Relaxed structures from a DFT study of Cd on Si's site in SiC (P63mc)

They can include metastable forms and reference structures, such as a clean host or a free molecule. Learned potentials proposed many of the starting structures, and made any amorphous part.

A periodic cell (C200CdSi199, charge -1, net moment 1 μB), relaxed in HSE06:
400
Lattice="15.3638 0 0 -7.6819 13.3055 0 0 0 20.1123" pbc="T T T"
Si 0 -0.001 0
Si -1.537 2.66 -0.002
Si 1.536 2.66 -0.002
Si 3.074 5.321 -0.002
Si 6.146 5.322 0
Si 9.217 5.322 0
Si 12.29 5.321 -0.002
Si 4.61 7.983 0
Si 7.682 7.983 0
Si 10.753 7.983 0
Si -6.146 10.643 0
Si 6.146 10.643 0
C 0 -0.001 1.882
C 1.539 2.657 1.879
C 4.616 2.662 1.872
C 7.682 2.661 1.881
C 10.748 2.662 1.872
C 13.824 2.657 1.879
C 0 5.321 1.881
C 3.075 5.321 1.882
C 6.146 5.322 1.885
C 9.217 5.322 1.885
C 12.289 5.321 1.882
C -4.61 7.983 1.885
C -1.541 7.984 1.876
C 1.54 7.984 1.876
C 4.61 7.983 1.885
C 7.682 7.983 1.886
C -6.146 10.643 1.885
C -3.073 10.642 1.882
C 0 10.643 1.882
C 3.073 10.642 1.882
C 6.145 10.643 1.885
C -4.608 13.298 1.872
C -1.536 13.304 1.881
C 1.535 13.304 1.881
C 4.607 13.298 1.872
Si 0 1.773 2.517
Si 3.084 1.766 2.496
Si 6.147 1.773 2.511
Si 9.217 1.773 2.511
Si 12.279 1.766 2.496
Si -1.54 4.431 2.511
Si 1.54 4.431 2.511
Si 4.61 4.432 2.514
Si 7.682 4.434 2.515
Si 10.754 4.432 2.514
Si -3.074 7.094 2.513
Si 0 7.103 2.496
Si 3.073 7.094 2.513
Si 6.146 7.095 2.516
Si 9.218 7.095 2.516
Si -4.61 9.757 2.515
Si -1.537 9.757 2.511
Si 1.537 9.757 2.511
Si 4.609 9.757 2.515
Si 7.682 9.758 2.516
Si -6.145 12.419 2.514
Si -3.072 12.416 2.511
Si 0 12.417 2.512
Si 3.072 12.416 2.511
Si 6.145 12.419 2.514
C 0 1.776 4.402
C 3.099 1.758 4.362
C 6.151 1.771 4.399
C 9.212 1.771 4.399
C 12.264 1.758 4.362
C -1.542 4.432 4.397
C 1.541 4.432 4.397
C 4.61 4.433 4.405
C 7.682 4.434 4.405
C 10.753 4.433 4.405
C -3.074 7.095 4.405
C 0 7.118 4.374
C 3.073 7.095 4.405
C 6.146 7.095 4.407
C 9.218 7.095 4.407
C -4.61 9.757 4.406
C -1.537 9.758 4.401
C 1.537 9.758 4.401
C 4.609 9.757 4.406
C 7.682 9.758 4.406
C -6.145 12.42 4.404
C -3.068 12.412 4.4
C 0 12.415 4.402
C 3.068 12.412 4.4
C 6.144 12.42 4.404
Si 0 0.009 5.031
Si 3.08 0 5.022
Si 12.284 0 5.022
Si 1.568 2.642 5.014
Si 13.796 2.642 5.014
Si 4.614 2.654 5.025
Si 7.682 2.658 5.027
Si 10.749 2.654 5.025
Si -3.072 5.318 5.03
Si 0 5.332 4.98
Si 3.071 5.318 5.03
Si 6.145 5.32 5.029
Si 9.218 5.32 5.029
Si -4.61 7.983 5.029
Si -1.538 7.985 5.023
Si 1.537 7.985 5.023
Si 4.609 7.983 5.029
Si 7.682 7.984 5.028
Si -6.146 10.648 5.029
Si -3.072 10.644 5.026
Si 0 10.643 5.025
Si 3.072 10.644 5.026
Si 6.145 10.648 5.029
Si -1.535 13.303 5.024
Si 1.535 13.303 5.024
C 1.756 2.559 6.815
C 13.608 2.559 6.815
C 0 5.602 6.806
C 0 0.01 6.915
C 4.658 2.66 6.911
C 7.682 2.66 6.913
C 10.706 2.66 6.911
C 3.081 5.32 6.916
C 6.15 5.324 6.915
C 9.213 5.324 6.915
C 12.283 5.319 6.916
C -1.549 8.008 6.911
C 1.549 8.008 6.911
C 4.613 7.985 6.915
C 7.682 7.985 6.914
C 10.751 7.985 6.915
C -6.147 10.646 6.914
C -3.071 10.641 6.912
C 0 10.644 6.912
C 3.07 10.642 6.912
C 6.146 10.646 6.914
C -4.586 13.277 6.909
C -1.531 13.3 6.91
C 1.531 13.3 6.91
C 4.586 13.276 6.909
Si 1.566 0.888 7.529
Si 4.617 0.887 7.537
Si 7.682 0.886 7.539
Si 10.747 0.886 7.537
Si 13.797 0.888 7.529
Si 3.106 3.524 7.531
Si 6.16 3.546 7.542
Si 9.203 3.546 7.542
Si 12.257 3.524 7.531
Si 4.612 6.207 7.543
Si 7.682 6.212 7.542
Si 10.751 6.207 7.543
Si -3.081 8.878 7.545
Si 0 8.873 7.543
Si 3.081 8.878 7.545
Si 6.148 8.874 7.542
Si 9.216 8.874 7.542
Si -4.604 11.525 7.541
Si -1.536 11.531 7.54
Si 1.535 11.531 7.54
Si 4.603 11.525 7.541
Si 7.682 11.544 7.541
Cd 0 3.51 7.564
Si -1.565 6.231 7.553
Si 1.564 6.232 7.553
C 1.54 0.898 9.433
C 4.611 0.887 9.433
C 7.682 0.887 9.434
C 10.752 0.887 9.433
C 13.824 0.897 9.433
C 3.076 3.546 9.435
C 6.148 3.549 9.437
C 9.215 3.549 9.437
C 12.287 3.546 9.435
C -1.535 6.211 9.443
C 1.535 6.211 9.442
C 4.61 6.211 9.436
C 7.682 6.212 9.436
C 10.753 6.211 9.436
C -3.074 8.872 9.437
C 0 8.871 9.436
C 3.074 8.872 9.437
C 6.146 8.873 9.435
C 9.217 8.873 9.435
C -4.609 11.533 9.435
C -1.536 11.531 9.434
C 1.536 11.531 9.434
C 4.608 11.533 9.435
C 7.682 11.537 9.434
C 0 3.562 9.699
Si 0 0.015 10.046
Si 3.069 0.008 10.053
Si 6.144 0.001 10.054
Si 9.219 0.001 10.054
Si 12.294 0.008 10.053
Si -1.535 2.672 10.095
Si 1.534 2.672 10.095
Si 4.607 2.662 10.055
Si 7.682 2.662 10.056
Si 10.757 2.662 10.055
Si 0 5.32 10.106
Si 3.071 5.316 10.053
Si 6.145 5.322 10.055
Si 9.218 5.322 10.055
Si 12.292 5.316 10.053
Si -4.61 7.983 10.055
Si -1.537 7.982 10.059
Si 1.536 7.982 10.059
Si 4.61 7.984 10.055
Si 7.682 7.985 10.055
Si -6.147 10.65 10.054
Si -3.074 10.647 10.056
Si 0 10.645 10.055
Si 3.074 10.647 10.056
Si 6.147 10.65 10.054
C 0 0.005 11.941
C 3.075 0.001 11.945
C 6.146 0 11.942
C 9.217 0 11.942
C 12.288 0.001 11.945
C 4.612 2.66 11.946
C 7.682 2.661 11.944
C 10.751 2.66 11.946
C -3.073 5.323 11.945
C 3.072 5.323 11.945
C 6.145 5.323 11.943
C 9.218 5.323 11.943
C -4.61 7.985 11.943
C -1.537 7.988 11.948
C 1.536 7.988 11.948
C 4.609 7.985 11.943
C 7.682 7.985 11.942
C -6.146 10.647 11.942
C -3.073 10.646 11.943
C 0 10.646 11.943
C 3.072 10.646 11.943
C 6.146 10.647 11.942
C 1.558 2.651 11.986
C 13.805 2.651 11.986
C 0 5.353 11.991
Si 0 1.778 12.58
Si 3.081 1.771 12.589
Si 6.146 1.775 12.57
Si 9.217 1.775 12.57
Si 12.282 1.771 12.589
Si -1.535 4.436 12.583
Si 1.535 4.436 12.583
Si 4.608 4.434 12.57
Si 7.682 4.435 12.569
Si 10.756 4.434 12.57
Si -3.072 7.096 12.571
Si 0 7.11 12.594
Si 3.072 7.096 12.571
Si 6.145 7.097 12.569
Si 9.218 7.097 12.569
Si -4.61 9.759 12.569
Si -1.538 9.76 12.571
Si 1.537 9.76 12.571
Si 4.61 9.759 12.569
Si 7.682 9.76 12.568
Si -6.147 12.423 12.568
Si -3.074 12.419 12.569
Si 0 12.419 12.569
Si 3.073 12.419 12.569
Si 6.146 12.423 12.568
C 0 1.774 14.473
C 3.081 1.77 14.478
C 6.147 1.774 14.464
C 9.217 1.774 14.464
C 12.283 1.77 14.478
C -1.538 4.437 14.475
C 1.538 4.437 14.475
C 4.609 4.435 14.465
C 7.682 4.436 14.463
C 10.754 4.435 14.465
C -3.073 7.098 14.465
C 0 7.108 14.481
C 3.072 7.098 14.465
C 6.145 7.097 14.462
C 9.218 7.097 14.462
C -4.61 9.758 14.462
C -1.537 9.76 14.464
C 1.537 9.76 14.464
C 4.609 9.758 14.462
C 7.682 9.758 14.462
C -6.145 12.42 14.463
C -3.072 12.418 14.463
C 0 12.419 14.462
C 3.072 12.418 14.463
C 6.145 12.42 14.463
Si 0 0.001 15.085
Si 6.146 0 15.082
Si 9.218 0 15.082
Si 1.538 2.66 15.087
Si 4.612 2.661 15.088
Si 7.682 2.661 15.082
Si 10.751 2.661 15.088
Si 13.825 2.66 15.087
Si -3.074 5.323 15.086
Si 0 5.326 15.088
Si 3.073 5.323 15.087
Si 6.145 5.323 15.082
Si 9.218 5.323 15.082
Si -4.61 7.984 15.082
Si -1.538 7.987 15.089
Si 1.538 7.987 15.089
Si 4.609 7.984 15.082
Si 7.682 7.984 15.082
Si -6.146 10.646 15.082
Si -3.073 10.645 15.083
Si 0 10.646 15.083
Si 3.073 10.645 15.083
Si 6.146 10.646 15.082
Si -4.608 13.304 15.087
Si 4.607 13.304 15.087
C 6.146 0 16.969
C 9.218 0 16.969
C -1.538 2.661 16.973
C 1.537 2.661 16.973
C 4.611 2.662 16.973
C 7.682 2.661 16.968
C 10.752 2.662 16.973
C -3.075 5.323 16.972
C 0 5.323 16.974
C 3.074 5.323 16.972
C 6.146 5.323 16.969
C 9.217 5.323 16.969
C -4.611 7.984 16.969
C -1.539 7.985 16.974
C 1.538 7.985 16.974
C 4.61 7.984 16.969
C 7.682 7.984 16.969
C -6.146 10.644 16.968
C -3.073 10.644 16.969
C 0 10.644 16.969
C 3.073 10.644 16.969
C 6.146 10.644 16.968
C -7.682 13.304 16.971
C -4.609 13.303 16.972
C 4.609 13.303 16.972
Si 1.536 0.886 17.599
Si 4.609 0.887 17.598
Si 7.682 0.887 17.597
Si 10.754 0.887 17.598
Si 13.827 0.886 17.599
Si 0 3.548 17.599
Si 3.073 3.548 17.599
Si 6.147 3.549 17.598
Si 9.216 3.549 17.598
Si 12.29 3.548 17.599
Si -1.537 6.209 17.6
Si 1.537 6.209 17.6
Si 4.61 6.21 17.599
Si 7.682 6.21 17.598
Si 10.753 6.21 17.599
Si -3.075 8.871 17.599
Si 0 8.871 17.599
Si 3.075 8.871 17.599
Si 6.146 8.87 17.598
Si 9.217 8.87 17.598
Si -4.61 11.529 17.598
Si -1.537 11.531 17.597
Si 1.537 11.531 17.597
Si 4.609 11.529 17.598
Si 7.682 11.531 17.598
C 1.536 0.885 19.488
C 4.61 0.886 19.487
C 7.682 0.887 19.488
C 10.754 0.886 19.487
C 13.827 0.885 19.488
C 0 3.547 19.489
C 3.073 3.548 19.489
C 6.148 3.55 19.486
C 9.216 3.55 19.486
C 12.29 3.548 19.488
C -1.538 6.209 19.49
C 1.537 6.209 19.49
C 4.61 6.209 19.49
C 7.682 6.21 19.49
C 10.753 6.209 19.49
C -3.075 8.87 19.488
C 0 8.87 19.489
C 3.075 8.87 19.488
C 6.146 8.87 19.49
C 9.217 8.87 19.49
C -4.61 11.528 19.487
C -1.537 11.53 19.488
C 1.536 11.53 19.488
C 4.609 11.528 19.487
C 7.682 11.53 19.49
Si 6.145 -0.001 20.109
Si 9.218 -0.001 20.109
Si 4.612 2.662 20.106
Si 7.682 2.662 20.11
Si 10.751 2.662 20.106
Si 0 5.32 20.11
Si -1.539 7.983 20.107
Si 1.539 7.983 20.107
Si -3.074 10.643 20.11
Si 0 10.644 20.11
Si 3.073 10.643 20.11
Si -4.609 13.301 20.106
Si 4.609 13.301 20.106

A periodic cell (C200CdSi199, charge -2), relaxed in HSE06:
400
Lattice="15.3638 0 0 -7.6819 13.3055 0 0 0 20.1123" pbc="T T T"
Si 0 0.001 -0.001
Si 3.074 0.001 -0.001
Si 6.145 0.001 -0.001
Si 9.218 0.001 -0.001
Si 12.291 0 -0.001
Si -1.536 2.661 -0.001
Si 1.538 2.662 0.002
Si 4.609 2.661 0
Si 7.68 2.662 0.002
Si 10.754 2.661 -0.001
Si 0.001 5.322 -0.001
Si 3.073 5.322 0
Si 6.145 5.322 0
Si 9.217 5.322 -0.001
Si 1.537 7.982 -0.001
Si 4.609 7.981 0.002
Si 7.682 7.982 -0.001
Si 3.073 10.644 -0.001
Si 6.145 10.644 -0.001
C 0.001 0 1.882
C 3.074 0 1.883
C 6.144 0 1.883
C 9.217 0 1.882
C 12.291 0 1.881
C -1.536 2.662 1.882
C 1.538 2.662 1.885
C 4.609 2.661 1.886
C 7.681 2.662 1.885
C 10.754 2.662 1.882
C -3.073 5.324 1.88
C 0.001 5.323 1.883
C 3.073 5.322 1.886
C 6.145 5.322 1.886
C 9.217 5.323 1.883
C -4.609 7.983 1.882
C -1.536 7.983 1.882
C 1.536 7.982 1.883
C 4.609 7.982 1.885
C 7.682 7.982 1.883
C -6.144 10.643 1.88
C -3.073 10.644 1.882
C -0.002 10.643 1.88
C 3.072 10.643 1.882
C 6.146 10.643 1.882
Si 0 1.774 2.515
Si 3.073 1.774 2.517
Si 6.146 1.774 2.517
Si 9.218 1.774 2.515
Si 12.291 1.773 2.515
Si -1.537 4.437 2.511
Si 1.536 4.435 2.517
Si 4.609 4.435 2.517
Si 7.682 4.435 2.517
Si 10.755 4.437 2.511
Si -3.073 7.096 2.514
Si 0 7.096 2.515
Si 3.073 7.096 2.517
Si 6.146 7.096 2.517
Si 9.219 7.096 2.515
Si -4.609 9.757 2.514
Si -1.537 9.757 2.514
Si 1.535 9.757 2.511
Si 4.609 9.757 2.515
Si 7.684 9.757 2.511
Si -6.144 12.417 2.511
Si -3.073 12.418 2.515
Si -0.001 12.417 2.511
Si 3.074 12.419 2.515
Si 6.144 12.419 2.515
C 0.001 1.774 4.4
C 3.073 1.774 4.406
C 6.146 1.774 4.406
C 9.218 1.774 4.4
C 12.291 1.774 4.398
C -1.537 4.441 4.395
C 1.536 4.435 4.407
C 4.609 4.435 4.408
C 7.682 4.435 4.406
C 10.755 4.441 4.395
C -3.073 7.098 4.402
C -0.001 7.097 4.403
C 3.073 7.096 4.407
C 6.146 7.096 4.406
C 9.219 7.097 4.403
C -4.608 9.756 4.402
C -1.538 9.756 4.402
C 1.531 9.755 4.395
C 4.609 9.756 4.4
C 7.687 9.755 4.395
C -6.141 12.415 4.395
C -3.073 12.417 4.403
C -0.005 12.415 4.395
C 3.073 12.418 4.398
C 6.146 12.418 4.398
Si 12.291 0 5.044
Si -1.539 2.666 5.022
Si 1.533 2.659 5.033
Si 4.609 2.66 5.032
Si 7.685 2.659 5.033
Si 10.757 2.666 5.022
Si -3.073 5.323 5.027
Si -0.002 5.323 5.029
Si 3.072 5.323 5.032
Si 6.147 5.323 5.032
Si 9.22 5.323 5.029
Si -4.609 7.983 5.028
Si -1.537 7.983 5.028
Si 1.535 7.985 5.029
Si 4.609 7.987 5.033
Si 7.684 7.985 5.029
Si -6.145 10.644 5.027
Si -3.073 10.644 5.028
Si -0.001 10.644 5.027
Si 3.067 10.644 5.022
Si 6.151 10.644 5.022
Si -7.678 13.301 5.022
Si -4.61 13.303 5.029
Si -1.536 13.303 5.029
Si 1.533 13.301 5.022
C 12.291 0 6.92
C -1.537 2.677 6.887
C 1.535 2.66 6.916
C 4.609 2.661 6.915
C 7.684 2.66 6.916
C 10.755 2.677 6.887
C -3.073 5.326 6.909
C 0 5.325 6.91
C 3.072 5.322 6.915
C 6.146 5.322 6.915
C 9.218 5.325 6.91
C -4.608 7.984 6.912
C -1.537 7.984 6.912
C 1.534 7.982 6.91
C 4.609 7.985 6.916
C 7.684 7.982 6.91
C -6.142 10.642 6.909
C -3.073 10.644 6.912
C -0.003 10.642 6.909
C 3.059 10.637 6.887
C 6.159 10.637 6.887
C -7.669 13.297 6.887
C -4.607 13.304 6.91
C -1.539 13.304 6.91
C 1.523 13.297 6.887
Si 1.534 0.881 7.549
Si 4.609 0.884 7.544
Si 7.684 0.881 7.549
Si 10.729 0.902 7.54
Si 13.853 0.902 7.54
Si -0.006 3.549 7.549
Si 3.07 3.547 7.546
Si 6.148 3.547 7.546
Si 9.224 3.549 7.549
Si 12.291 3.543 7.537
Si -1.537 6.209 7.543
Si 1.533 6.211 7.544
Si 4.609 6.212 7.546
Si 7.685 6.211 7.544
Si 10.755 6.209 7.543
Si -3.073 8.87 7.542
Si 0 8.871 7.543
Si 3.069 8.875 7.549
Si 6.149 8.875 7.549
Si 9.218 8.871 7.543
Si -4.61 11.531 7.543
Si -1.536 11.531 7.543
Si 1.541 11.534 7.537
Si 4.609 11.502 7.54
Si 7.678 11.534 7.537
C 10.532 1.016 9.335
C 14.051 1.016 9.335
C 4.609 11.274 9.335
C 1.582 0.882 9.438
C 4.609 0.886 9.434
C 7.636 0.882 9.438
C 3.076 3.55 9.436
C 6.143 3.55 9.436
C 12.291 3.549 9.427
C 0.018 3.59 9.438
C 9.2 3.59 9.438
C -1.537 6.214 9.434
C 1.535 6.21 9.434
C 4.609 6.206 9.436
C 7.683 6.21 9.434
C 10.756 6.214 9.434
C 3.045 8.833 9.438
C 6.173 8.833 9.438
C -3.073 8.87 9.434
C -0.004 8.869 9.434
C 9.223 8.869 9.434
C -4.606 11.528 9.434
C -1.54 11.528 9.434
C 1.535 11.531 9.427
C 7.683 11.531 9.427
Si 0.015 0.02 10.037
Si 9.203 0.02 10.037
Si -1.512 2.664 10.037
Si 1.534 2.66 10.05
Si 7.684 2.66 10.05
Si 10.73 2.664 10.037
Si 4.609 7.986 10.05
Si 3.082 10.621 10.037
Si 6.136 10.621 10.037
Si 3.086 0 10.056
Si 6.133 -0.001 10.056
Cd 12.291 0 10.09
Si 4.609 2.66 10.053
Si 0.006 5.333 10.056
Si 3.072 5.323 10.053
Si 6.147 5.323 10.053
Si 9.212 5.334 10.056
Si 12.291 5.313 10.05
Si -4.608 7.984 10.054
Si -1.537 7.984 10.054
Si 1.53 7.972 10.056
Si 7.689 7.972 10.056
Si -3.073 10.643 10.054
Si 0.008 10.649 10.05
Si 9.211 10.649 10.05
C 0 -0.001 11.943
C 9.218 -0.001 11.943
C -1.537 2.662 11.943
C 1.535 2.66 11.942
C 4.609 2.66 11.942
C 7.683 2.66 11.942
C 10.755 2.662 11.943
C -3.073 5.322 11.942
C 0 5.327 11.945
C 3.072 5.323 11.942
C 6.146 5.323 11.942
C 9.219 5.327 11.945
C -4.608 7.984 11.943
C -1.537 7.984 11.943
C 1.532 7.981 11.945
C 4.609 7.984 11.942
C 7.686 7.981 11.945
C -6.146 10.645 11.942
C -3.073 10.643 11.943
C 0 10.644 11.942
C 3.072 10.645 11.943
C 6.146 10.645 11.943
C -4.605 13.303 11.945
C -1.54 13.303 11.945
C 12.291 0 12.241
Si -0.008 1.769 12.566
Si 3.07 1.773 12.566
Si 6.148 1.773 12.566
Si 9.227 1.769 12.566
Si 12.291 1.77 12.606
Si -1.536 4.427 12.566
Si 1.534 4.433 12.566
Si 4.609 4.435 12.566
Si 7.684 4.433 12.566
Si 10.755 4.427 12.566
Si -3.073 7.093 12.567
Si 0 7.096 12.572
Si 3.073 7.099 12.566
Si 6.145 7.099 12.566
Si 9.219 7.096 12.572
Si -4.612 9.759 12.567
Si -1.534 9.759 12.567
Si 1.544 9.761 12.566
Si 4.609 9.767 12.566
Si 7.675 9.761 12.566
Si -6.152 12.423 12.566
Si -3.073 12.418 12.572
Si 0.007 12.423 12.566
Si 3.077 12.421 12.606
Si 6.142 12.421 12.606
C -0.002 1.773 14.469
C 3.073 1.774 14.463
C 6.146 1.774 14.463
C 9.221 1.773 14.469
C 12.291 1.808 14.506
C -1.534 4.44 14.465
C 1.537 4.435 14.463
C 4.609 4.435 14.461
C 7.682 4.435 14.463
C 10.753 4.44 14.465
C -3.073 7.097 14.463
C -0.001 7.097 14.466
C 3.073 7.096 14.463
C 6.146 7.096 14.463
C 9.219 7.097 14.466
C -4.608 9.757 14.463
C -1.537 9.757 14.463
C 1.534 9.753 14.465
C 4.609 9.76 14.469
C 7.685 9.753 14.465
C -6.14 12.418 14.465
C -3.073 12.418 14.466
C -0.005 12.418 14.465
C 3.043 12.401 14.506
C 6.175 12.401 14.506
Si 3.073 -0.001 15.081
Si 6.146 -0.001 15.081
Si 12.291 0 15.058
Si -1.537 2.668 15.095
Si 1.533 2.659 15.081
Si 4.609 2.661 15.08
Si 7.686 2.659 15.081
Si 10.755 2.668 15.095
Si -3.073 5.321 15.08
Si -0.001 5.322 15.081
Si 3.072 5.322 15.08
Si 6.146 5.322 15.08
Si 9.219 5.322 15.081
Si -4.609 7.983 15.081
Si -1.537 7.983 15.081
Si 1.536 7.984 15.081
Si 4.609 7.987 15.081
Si 7.683 7.984 15.081
Si -6.146 10.645 15.08
Si -3.073 10.644 15.081
Si 0.001 10.645 15.08
Si 3.067 10.641 15.095
Si 6.152 10.641 15.095
Si -7.676 13.302 15.095
Si 1.531 13.302 15.095
C 0.007 0.003 16.983
C 3.074 0.001 16.971
C 6.145 0.001 16.971
C 9.212 0.003 16.983
C 12.291 0 16.967
C -1.53 2.665 16.983
C 1.538 2.662 16.971
C 4.609 2.662 16.969
C 7.68 2.662 16.971
C 10.749 2.665 16.983
C -3.073 5.322 16.97
C 0.001 5.322 16.971
C 3.073 5.322 16.969
C 6.145 5.322 16.969
C 9.217 5.322 16.971
C -4.609 7.983 16.97
C -1.536 7.983 16.97
C 1.537 7.982 16.971
C 4.609 7.981 16.971
C 7.681 7.982 16.971
C -6.145 10.644 16.97
C -3.073 10.644 16.97
C 0 10.644 16.97
C 3.072 10.637 16.983
C 6.146 10.637 16.983
Si 1.538 0.889 17.602
Si 4.609 0.887 17.597
Si 7.68 0.889 17.602
Si 10.757 0.886 17.597
Si 13.826 0.886 17.597
Si 0.003 3.548 17.602
Si 3.073 3.548 17.597
Si 6.145 3.548 17.597
Si 9.216 3.548 17.602
Si 12.291 3.547 17.6
Si -1.536 6.208 17.596
Si 1.537 6.209 17.597
Si 4.609 6.209 17.597
Si 7.682 6.209 17.597
Si 10.754 6.208 17.596
Si -3.073 8.87 17.596
Si 0.001 8.87 17.596
Si 3.074 8.868 17.602
Si 6.145 8.868 17.602
Si 9.218 8.87 17.596
Si -4.609 11.532 17.596
Si -1.536 11.532 17.596
Si 1.537 11.532 17.6
Si 4.609 11.533 17.597
Si 7.681 11.532 17.6
C 1.539 0.889 19.494
C 4.609 0.888 19.489
C 7.68 0.889 19.494
C 10.755 0.887 19.491
C 13.828 0.887 19.491
C 0.003 3.549 19.494
C 3.074 3.549 19.49
C 6.145 3.549 19.49
C 9.216 3.549 19.494
C 12.291 3.549 19.492
C -1.535 6.209 19.489
C 1.538 6.209 19.489
C 4.609 6.208 19.49
C 7.681 6.209 19.489
C 10.754 6.209 19.489
C -3.073 8.87 19.489
C 0 8.87 19.489
C 3.073 8.867 19.494
C 6.145 8.867 19.494
C 9.218 8.87 19.489
C -4.609 11.532 19.489
C -1.537 11.532 19.489
C 1.536 11.531 19.492
C 4.609 11.531 19.491
C 7.683 11.531 19.492
Si -3.073 5.322 20.11
Si -4.61 7.983 20.11
Si -1.536 7.983 20.11
Si -6.145 10.644 20.11
Si -3.073 10.645 20.11
Si 0 10.644 20.11
